Relaxed structures from a DFT study of gaseous SeMe2; name: dimethylselenium

They can include metastable forms and fragments. An ion may have rearranged or come apart. Learned potentials proposed many of the starting structures.

The neutral form of SeMe2 (2 C, 6 H and 1 Se atoms, singlet), relaxed in ωB97X-D3(BJ):
9
pbc="F F F"
Se 1.107 -0.544 0.401
C -0.111 0.69 1.268
H -0.177 1.618 0.701
H 0.292 0.901 2.258
H -1.097 0.237 1.37
C 0.125 -0.696 -1.263
H -0.87 -1.101 -1.08
H 0.052 0.276 -1.75
H 0.679 -1.38 -1.905

The cation of SeMe2 (2 C, 6 H and 1 Se atoms, charge +1, doublet), relaxed in ωB97X-D3(BJ):
9
pbc="F F F"
Se 1.066 -0.522 0.377
C -0.104 0.69 1.286
H -0.172 1.607 0.697
H 0.318 0.887 2.27
H -1.088 0.223 1.366
C 0.123 -0.7 -1.28
H -0.873 -1.093 -1.066
H 0.044 0.29 -1.736
H 0.686 -1.381 -1.915
